Relaxed crystal structures

LiBO2 (R-3m), relaxed in r2SCAN:
{"group": "R-3m", "cell": {"a": 3.139, "c": 14.381}, "sites": [["B", "3a", 0, 0, 0], ["Li", "3b", 0, 0, 0.5], ["O", "6c", 0, 0, 0.0874]]}

LiBO2 (C2/m), relaxed in r2SCAN:
{"group": "C2/m", "cell": {"a": 5.241, "b": 3.184, "c": 4.723, "beta": 100.42}, "sites": [["Li", "2a", 0, 0, 0], ["B", "2d", 0.5, 0, 0.5], ["O", "4i", 0.3654, 0, 0.2506]]}

LiBO2 (R-3c), relaxed in r2SCAN:
{"group": "R-3c", "cell": {"a": 11.29, "c": 5.897}, "sites": [["Li", "18e", 0.5879, 0, 0.25], ["B", "18e", 0.8729, 0, 0.25], ["O", "18e", 0.7577, 0, 0.25], ["O", "18e", 0.1228, 0, 0.25]]}

LiBO2 (Pbcm), relaxed in r2SCAN:
{"group": "Pbcm", "cell": {"a": 6.06, "b": 4.369, "c": 5.514}, "sites": [["Li", "4d", 0.1263, 0.9502, 0.25], ["B", "4d", 0.3849, 0.4287, 0.25], ["O", "4d", 0.1781, 0.5234, 0.25], ["O", "4d", 0.4251, 0.11, 0.25]]}

LiAlO2 (R-3m), relaxed in r2SCAN:
{"group": "R-3m", "cell": {"a": 2.864, "c": 16.378}, "sites": [["Li", "3a", 0, 0, 0], ["Al", "3b", 0, 0, 0.5], ["O", "6c", 0, 0, 0.1069]]}
